Relaxed structures: amorphous Si28Ge5Te45S22

A learned potential made each cell by melting and quenching, and DFT then relaxed it at 0 K.

A cell of the glass, with its volume free (5 Ge, 22 S, 28 Si and 45 Te atoms), relaxed in r2SCAN+rVV10:
100
Lattice="14.9504 0 0 0 14.9504 0 0 0 14.9504" pbc="T T T"
Si 0.328 9.013 0.119
Te 5.262 10.109 0.235
S 0.753 11.037 0.64
Si 6.465 12.228 1.028
S 2.127 2.429 1.165
Si 8.198 7.731 1.238
S 8.507 12.061 1.584
Te 14.412 7.713 2.041
Te 10.969 2.343 2.119
Si 3.219 13.153 2.137
Te 13.81 0.473 2.329
Te 8.141 2.96 2.409
Te 6.246 8.743 2.39
Si 1.823 11.239 2.536
Ge 12.986 12.16 2.486
Te 12.241 9.334 2.64
Si 1.24 1.308 2.77
S 9.385 6.81 2.797
Te 5.504 13 3.193
Te 2.965 9.162 3.375
S 2.545 14.72 3.462
Te 6.224 5.017 4.005
Te 10.998 13.28 4.022
S 9.429 9.952 4.164
Te 0.318 11.737 4.555
Te 8.022 1.51 4.747
Te 12.018 3.805 4.653
Si 9.337 7.851 4.683
Te 1.04 2.694 4.848
Ge 13.537 1.678 4.988
Si 12.592 8.647 5.132
Ge 1.381 9.51 5.443
Te 4.069 6.376 5.461
S 11.179 7.08 5.476
Si 10.325 11.414 5.503
Te 14.701 7.427 5.662
Te 5.948 10.023 5.831
Si 7.026 3.532 5.909
Si 7.922 7.092 6.459
S 5.251 2.76 6.838
Te 12.296 10.484 6.784
S 8.905 12.294 6.848
Si 5.711 7.711 6.852
Te 13.196 4.403 7.336
Te 8.687 4.834 7.297
Si 13.165 1.06 7.377
Si 7.662 10.677 7.534
Te 2.635 9.563 7.687
S 12.434 14.012 7.743
Ge 2.649 6.915 8.077
Te 9.065 8.639 8.218
S 0.112 0.869 8.398
S 0.599 12.33 8.425
Te 11.586 2.559 8.684
Te 12.2 6.736 8.668
Te 2.704 3.546 8.948
Si 14.229 13.946 8.898
Si 5.034 2.585 8.978
Te 5.083 7.24 9.247
S 6.62 11.245 9.236
Te 5.225 0.158 9.671
S 13.553 10.016 10.226
Si 14.871 11.698 10.339
Te 9.12 0.294 10.371
Te 6.58 3.631 10.648
Ge 7.584 9.492 10.579
Te 0.614 7.015 10.975
S 13.908 13.491 10.964
Te 10.001 10.737 11.051
Si 6.912 1.162 11.28
Te 9.312 6.162 11.318
Te 12.127 6.293 11.325
Si 2.19 3.248 11.378
S 0.059 3.546 11.356
Si 14.875 9.312 11.726
S 1.368 10.896 11.697
Te 6.497 12.478 12.137
Te 2.707 0.999 12.367
Si 8.999 12.334 12.681
Te 10.354 14.471 12.723
Te 3.428 4.887 12.912
Si 1.388 6.274 13.286
Si 14.722 3.344 13.473
S 12.765 2.457 13.62
S 13.782 9.107 13.552
S 9.523 3.137 13.699
Si 9.28 5.271 13.653
Te 6.572 1.127 13.823
Si 1.216 1.665 14.316
Te 9.333 8.941 14.273
Si 5.879 13.69 14.256
S 14.826 5.264 14.442
S 2.098 7.972 14.408
Te 3.376 13.364 14.546
Te 14.88 14.534 14.721
Si 11.331 3.509 14.777
Te 11.389 6.017 14.848
Si 9.537 11.429 14.775
Te 7.158 5.792 14.903
Te 11.862 12.31 14.87

A cell of the glass, with its volume free (5 Ge, 22 S, 28 Si and 45 Te atoms), relaxed in r2SCAN+rVV10:
100
Lattice="14.9889 0 0 0 14.9889 0 0 0 14.9889" pbc="T T T"
Te 3.559 3.478 0.043
S 0.128 1.915 0.244
S 3.169 14.728 0.234
Te 6.395 5.6 0.517
Si 9.478 13.331 0.77
S 14.821 13.464 0.804
Si 10.13 4.532 0.895
Si 7.013 3.201 1.176
S 9.711 6.622 1.2
Si 11.811 6.826 1.638
Si 14.783 0.43 1.693
Te 12.53 4.43 1.661
Te 11.254 11.843 1.777
S 8.938 3.261 2.151
Te 3.144 11.873 2.167
Te 5.307 8.725 2.252
Te 1.061 8.262 2.388
Si 0.682 12.35 2.447
Si 5.048 6.095 2.58
Te 8.543 14.741 2.623
Te 12.484 0.955 2.715
Te 5.166 2.543 2.798
Te 2.603 5.466 2.752
Si 3.045 9.593 3.222
Te 14.356 10.4 3.17
S 1.25 0.596 3.254
Te 12.099 7.873 3.885
Te 7.127 12.879 4.107
Si 0.428 13.825 4.204
Te 14.824 4.096 4.607
Si 13.271 14.603 4.615
Si 5.916 8.442 4.801
Te 6.074 5.923 4.86
Te 6.86 1.964 5.073
S 11.742 13.296 5.347
Ge 1.746 5.746 5.382
Ge 13.456 6.17 5.406
Te 2.767 2.353 5.483
Te 8.059 9.603 5.458
S 4.04 14.024 5.578
Si 6.057 14.612 5.621
Te 3.781 9.52 5.678
Te 9.533 5.668 5.968
Te 11.447 2.576 6.399
Te 0.313 7.694 6.401
Te 0.847 13.229 6.558
Te 13.764 0.869 6.915
Si 9.443 8.01 6.899
Ge 11.857 5.1 7.004
Te 11.644 9.325 6.983
Ge 2.826 0.233 7.213
Te 2.931 4.406 7.263
Si 12.11 13.909 7.371
S 8.687 0.594 7.725
S 9.524 12.224 7.846
Si 6.785 14.539 7.855
Te 6.518 4.47 8.296
Si 10.105 14.223 8.5
Si 11.142 11.119 8.74
S 12.902 12.379 8.711
Te 4.175 7.539 9.029
Te 5.138 1.026 9.149
Te 8.585 7.937 9.269
Te 6.566 12.455 9.304
Si 11.758 5.018 9.421
Si 8.306 5.469 9.749
S 9.898 4.036 9.848
S 2.723 13.062 9.773
S 0.85 6.214 9.889
S 13.333 3.662 9.993
Si 5.189 5.512 10.183
Si 4.672 13.783 10.287
Te 0.889 9.799 10.393
Te 12.273 6.969 10.916
Te 10.628 14.634 10.912
Si 14.198 5.362 10.971
Si 3.049 8.65 10.992
Te 3.557 3.837 11.107
Te 10.486 10.315 11.052
Si 2.456 11.539 11.276
Te 8.198 0.896 11.39
Si 1.903 5.632 11.652
S 4.2 10.336 11.667
Te 7.027 5.83 11.898
S 4.891 13.843 12.418
S 1.932 0.928 12.46
S 2.889 7.276 12.636
Te 12.225 11.707 12.726
S 0.252 4.857 12.785
S 1.686 12.42 13.051
Si 2.909 14.173 13.186
Te 9.99 4.037 13.425
Si 8.889 1.766 13.636
Te 8.078 12.174 13.976
Te 8.821 9.573 14.436
Si 2.163 1.522 14.543
S 6.931 1.86 14.485
Te 10.689 0.314 14.647
Ge 11.342 10.254 14.699
Te 12.941 8.205 14.829

A cell of the glass, with its volume free (5 Ge, 22 S, 28 Si and 45 Te atoms), relaxed in r2SCAN+rVV10:
100
Lattice="15.0332 0 0 0 15.0332 0 0 0 15.0332" pbc="T T T"
Si 9.324 10.668 0.653
Si 12.898 0.361 0.858
Te 3.878 1.406 1.079
S 9.969 8.664 1.127
S 1.748 13.269 1.114
Te 15.016 1.691 1.261
Te 13.599 5.465 1.738
Si 9.518 0.003 1.843
Te 3.302 8.059 2.134
S 7.813 13.729 2.177
Te 5.774 4.689 2.385
Si 2.813 14.582 2.421
Te 14.072 10.031 2.562
Si 8.461 11.714 2.599
Te 8.823 2.313 2.663
Te 6.423 10.158 2.7
Te 11.724 14.406 2.876
Si 4.167 2.883 3.093
Si 3.924 6.017 3.461
Te 4.535 13.202 3.626
Te 2.161 4.234 3.809
Te 12.158 6.559 3.763
Te 1.092 11.185 3.99
Si 2.078 8.902 4.158
Te 1.596 0.48 4.477
Ge 13.781 8.442 4.588
S 5.163 1.91 4.739
Te 9.86 11.81 4.712
S 0.785 7.419 4.939
Si 4.033 0.121 5.117
Te 8.782 1.353 5.228
Ge 6.21 9.583 5.224
Si 4.815 6.717 5.528
S 6.839 7.402 5.456
S 12.491 2.759 5.739
Te 10.252 8.622 6.019
Te 7.832 13.176 6.06
Te 3.725 8.987 6.166
Si 10.497 2.645 6.545
Te 9.2 4.778 6.747
Te 13.21 9.687 6.875
Si 6.694 11.159 7.017
Te 4.396 4.905 7.209
Te 5.038 14.744 7.402
S 0.446 2.95 7.523
Si 13.419 3.561 7.523
Ge 10.939 6.552 7.499
Te 13.5 6.077 7.579
Te 4.41 12.071 7.732
Te 11.585 14.246 7.744
Te 0.637 10.072 8.239
Si 10.716 1.404 8.522
Si 9.929 9.402 8.479
Te 14.713 12.692 8.57
Te 7.481 9.895 9.027
S 11.205 10.888 9.207
Te 4.115 6.688 9.315
Si 12.345 2.748 9.462
S 10.492 7.594 9.454
Ge 10.022 12.958 9.597
Te 1.838 14.031 9.594
Si 0.765 3.044 9.658
Te 8.772 1.492 10.137
Te 3.186 2.564 10.131
S 11.335 4.455 10.295
S 0.698 5.073 10.383
Te 7.51 5.416 10.542
Si 2.812 5.012 10.679
Te 14.078 1.669 10.897
Si 9.411 3.801 10.998
Te 5.372 14.145 11.026
Te 14.972 8.241 11.364
Te 3.603 10.135 11.401
Te 11.806 13.59 11.568
Si 1.707 13.381 12.062
Si 1.311 10.023 12.449
Ge 3.893 12.519 12.397
S 8.331 12.683 12.406
S 0.235 11.902 12.459
S 9.759 7.751 12.709
Si 8.499 6.014 12.775
Te 3.703 5.853 12.875
S 9.486 4.15 13.142
Si 6.757 13.937 13.106
S 1.454 0.186 13.153
Si 10.146 13.252 13.377
Si 0.297 7.511 13.775
Te 7.514 1.172 13.854
Te 11.583 1.907 14.426
Te 1.465 5.353 14.362
S 7.671 10.108 14.407
S 7.369 6.571 14.523
Si 8.695 8.25 14.486
S 1.363 9.268 14.457
Si 9.729 0.22 14.575
Te 13.004 7.061 14.585
S 10.913 11.653 14.654
Te 5.131 12.796 14.663
S 13.709 13.705 14.819
Si 0.563 14.649 15.012

A cell of the glass, with its volume free (5 Ge, 22 S, 28 Si and 45 Te atoms), relaxed in r2SCAN+rVV10:
100
Lattice="14.7839 0 0 0 14.7839 0 0 0 14.7839" pbc="T T T"
Te 6.554 6.476 0.038
Si 14.186 12.504 0.263
Si 2.325 7.715 0.547
Te 10.163 5.395 0.603
Te 5.238 13.435 0.719
Te 4.218 9.472 0.852
S 12.553 11.276 0.904
Te 4.98 2.964 1.034
Te 0.083 8.334 1.542
Te 1.603 12.173 1.489
S 3.11 6.164 1.675
Si 0.726 3.057 1.991
Te 13.037 3.642 2.071
S 1.227 0.99 2.213
Ge 7.339 10.464 2.29
Te 8.695 13.013 2.458
Te 11.337 0.718 2.684
Te 6.905 6.276 2.734
Si 6.274 3.82 2.991
Te 8.239 2.201 3.056
Ge 12.438 11.775 3.111
Te 9.482 9.148 3.367
S 4.202 0.463 3.598
Te 13.387 14.061 3.741
Si 10.187 11.476 3.819
Te 2.067 4.005 3.86
Si 2.356 1.521 3.959
Te 13.626 10.039 4.605
S 5.356 3.8 4.949
S 10.999 6.341 4.889
Te 5.58 8.875 5.351
Si 5.117 0.16 5.527
Te 6.663 12.951 5.453
Te 8.741 2.193 5.791
Te 2.656 12.022 5.941
Si 6.239 2.181 6.079
Te 12.939 3.195 6.085
Te 10.307 12.344 6.162
Te 1.456 1.078 6.263
S 7.83 5.903 6.25
S 13.972 6.981 6.27
Si 12.344 5.613 6.407
Ge 5.035 11.159 6.507
Si 9.785 6.718 6.605
Si 12.541 11.201 6.571
Si 3.302 14.288 6.858
Si 7.245 7.827 6.955
S 9.173 8.708 7.182
S 1.76 5.029 7.689
Te 13.992 12.899 7.747
Si 0.458 6.692 7.979
S 11.064 5.918 8.104
Te 1.698 8.885 8.15
S 12.363 9.71 8.102
Te 5.511 3.107 8.298
Te 13.628 2.605 8.702
S 6.349 7.35 8.839
S 11.087 14.611 9.045
Te 4.794 11.103 9.1
Te 7.488 14.128 9.252
Si 0.616 4.298 9.364
Si 13.399 11.077 9.377
Te 3.415 14.467 9.385
Si 5.595 0.981 9.627
S 14.293 6.146 9.783
Te 9.54 3.105 9.942
Si 6.09 9.147 9.948
Si 9.448 0.615 10.233
Te 0.571 9.871 10.435
Si 11.998 13.818 10.813
Te 8.235 10.141 10.876
S 11.988 11.691 10.914
S 13.969 14.685 10.966
Te 1.831 3.347 11.226
Te 9.461 6.483 11.629
Te 5.901 4.411 11.737
Te 4.675 8.058 11.748
Si 8.439 4.194 11.949
Te 5.813 1.695 12.075
Te 12.801 3.934 12.486
Te 10.388 14.735 12.519
S 3.492 11.598 12.57
Si 14.738 14.002 12.83
Te 2.272 0.189 13.044
Te 1.538 7.048 12.988
Si 7.062 10.679 13.033
S 14.726 11.876 13.068
Si 11.333 5.867 13.202
Si 4.787 10.049 13.278
Te 7.127 13.232 13.434
S 12.436 7.698 13.46
Te 9.08 3.153 14.227
Si 3.071 12.894 14.261
Si 14.202 6.88 14.385
Si 13.973 4.532 14.642
Ge 4.151 5.189 14.561
S 13.579 14.512 14.565
S 1.123 3.617 14.745
Ge 9.632 12.318 14.726
Te 8.619 9.681 14.755

A cell of the glass, with its volume free (5 Ge, 22 S, 28 Si and 45 Te atoms), relaxed in r2SCAN+rVV10:
100
Lattice="14.9639 0 0 0 14.9639 0 0 0 14.9639" pbc="T T T"
S 4.679 5.858 0.1
Ge 13.887 0.291 0.179
Te 12.159 6.804 0.24
Te 1.774 3.507 0.492
Si 12.999 4.666 1.215
Te 13.798 10.178 1.164
S 11.307 3.37 1.403
Ge 9.555 10.8 1.469
Te 4.399 11.986 2.028
Te 7.616 9.201 2.28
Te 8.525 13.02 2.5
Te 13.995 1.303 2.555
Te 11.796 10.917 2.85
Si 6.683 11.404 3.111
S 9.073 2.341 3.242
S 2.88 0.489 3.281
Si 10.646 3.769 3.395
S 0.889 12.904 3.433
Te 13.91 5.24 3.5
Te 4.902 5.961 3.637
Si 0.83 0.069 3.741
Si 2.989 13.338 3.653
Te 5.492 3.165 3.825
Te 9.655 5.994 4.04
Te 3.287 9.214 4.42
Te 6.644 0.313 4.749
Te 13.939 8.656 4.964
Te 12.504 3.393 5.085
Si 8.575 1.828 5.231
S 6.624 11.078 5.242
S 1.932 3.62 5.259
S 0.211 0.525 5.775
Si 3.991 3.306 5.838
Si 4.607 10.931 5.887
Te 10.596 0.586 6.048
Si 1.193 8.873 6.043
Si 5.405 6.313 6.056
S 13.107 12.461 6.135
Te 3.528 13.128 6.093
Si 9.042 5.255 6.388
Si 1.443 2.056 6.643
S 8.024 3.373 6.645
Si 3.857 7.941 6.612
Si 13.856 10.54 6.661
Te 7.571 7.248 6.926
S 1.921 7.111 7.004
S 0.971 10.601 7.236
S 4.76 4.691 7.282
Te 3.729 1.353 7.381
Te 6.757 14.348 7.704
S 9.92 12.452 7.937
Si 9.287 14.498 7.95
Te 10.923 5.607 8.104
Te 4.611 9.815 8.139
Si 12.066 12.445 8.052
Te 12.38 9.988 8.592
Te 0.243 2.991 8.673
Ge 0.652 13.883 8.826
Te 13.004 14.208 9.507
Te 9.71 0.876 10.025
S 6.479 6.05 10.204
S 1.691 12.352 10.302
Te 8.355 9.459 10.393
Te 6.359 13.28 10.426
Si 10.157 5.935 10.544
Te 0.966 8.538 10.52
Te 1.026 1.115 10.592
Te 3.845 0.37 10.986
Si 8.151 7.048 11.145
S 6.72 2.864 11.236
Te 11.997 7.51 11.248
Si 0.687 10.9 11.418
Si 8.477 14.187 11.436
Te 3.15 4.682 11.607
Si 5.679 4.701 11.665
S 9.814 12.54 11.683
Te 4.623 8.626 11.807
Te 13.227 11.167 11.997
Te 10.55 4.066 12.234
Si 8.684 10.897 12.519
Si 2.308 8.754 12.628
S 14.354 4.946 12.737
Si 12.351 5.713 12.941
Si 6.623 2.017 13.2
S 1.753 10.719 13.304
Te 4.339 0.983 13.596
Te 8.42 0.343 13.689
S 13.503 1.961 13.689
Te 7.937 7.149 13.753
Te 6.653 11.502 13.776
Si 6.281 5.173 13.867
Si 2.839 5.336 14.051
Te 10.451 9.99 14.085
Ge 5.685 8.945 14.249
Te 0.832 13.737 14.335
Ge 13.722 12.12 14.351
Si 14.398 3.713 14.502
Te 1.549 7.416 14.613
S 7.171 3.442 14.731
Te 11.795 13.768 14.874

A cell of the glass, with its volume free (5 Ge, 22 S, 28 Si and 45 Te atoms), relaxed in r2SCAN+rVV10:
100
Lattice="14.9018 0 0 0 14.9018 0 0 0 14.9018" pbc="T T T"
Si 8.979 4.594 0.046
S 2.044 5.541 0.007
Te 11.96 11.968 0.059
S 5.211 7.916 0.404
Te 2.333 10.552 0.423
Te 6.207 11.591 0.606
Si 6.865 4.099 1.003
Te 11.246 9.613 1.249
S 10.108 5.537 1.636
Te 2.04 1.878 1.68
Si 1.56 4.389 1.733
Te 14.015 4.94 1.963
Te 10.83 0.459 2.197
Te 6.649 1.905 2.228
S 6.688 5.707 2.418
Ge 2.506 11.563 2.839
Te 0.365 13.05 2.909
Te 4.298 13.471 2.959
Te 10.108 12.777 3.082
Si 8.639 5.213 3.164
S 2.84 4.866 3.393
Te 13.606 11.086 3.773
Si 2.55 2.813 3.935
Si 8.262 2.927 3.87
Si 10.177 1.676 4.305
Te 6.548 10.26 4.369
Te 2.368 9.505 4.479
Si 5.525 12.511 4.924
Te 9.167 6.883 4.991
S 4.14 1.945 5.099
Te 11.539 3.676 5.071
S 0.989 2.607 5.394
Si 9.338 13.287 5.401
Te 7.081 14.398 5.538
Te 13.131 14.815 5.73
Si 13.19 12.307 5.925
Si 10.636 0.196 6.099
Te 7.299 3.575 6.149
Si 9.542 4.765 6.309
S 9.374 11.394 6.405
Si 2.665 2.16 6.629
Ge 5.656 9.304 6.634
Si 3.471 10.201 6.641
Te 5.003 6.801 6.694
Te 1.102 6.395 6.956
Te 12.115 8.88 6.998
Si 11.407 11.292 7.03
Te 3.99 12.609 6.954
S 14.713 11.787 7.371
S 12.71 5.518 7.651
S 2.244 0.615 8.037
S 3.29 3.661 8.024
Si 3.05 7.355 8.235
Te 10.786 1.388 8.327
S 9.442 5.021 8.422
S 2.66 9.464 8.486
Te 6.369 1.736 8.598
Si 14.539 5.546 8.796
Te 6.91 10.089 8.804
S 11.531 12.202 8.976
Si 11.24 5.945 9.122
Si 13.673 12.336 9.159
Si 2.148 2.375 9.292
Te 14.629 3.083 9.43
Si 8.625 1 9.494
Te 10.938 8.43 9.47
Te 8.29 13.453 9.818
S 14.189 14.311 9.793
Te 7.291 7.696 10.001
Te 5.722 14.387 10.325
S 14.412 6.949 10.392
Te 3.158 6.299 10.534
S 11.539 4.849 10.925
S 2.499 13.371 11
Te 14.443 11.006 11.146
S 8.725 2.16 11.322
Si 0.382 13.356 11.367
Te 3.3 2.221 11.546
Ge 5.139 7.699 11.479
Si 13.118 6.002 11.839
Te 9.066 10.681 11.994
Te 4.36 10.078 12.096
Te 11.436 14.31 12.287
Si 2.652 14.848 12.549
Ge 5.944 0.79 12.781
Si 9.663 1.038 12.907
S 14.198 4.578 13.017
Te 8.508 6.317 13.142
Te 11.973 7.671 13.328
Si 9.943 12.49 13.499
Te 0.322 14.701 13.49
Ge 5.929 6.643 13.58
S 4.212 14.506 13.904
Te 8.084 14.34 14.147
Te 5.113 4.225 14.16
Te 14.53 8.266 14.19
Te 10.725 2.871 14.314
Si 14.834 5.832 14.644
Si 4.659 9.853 14.592
Te 8.543 10.181 14.722
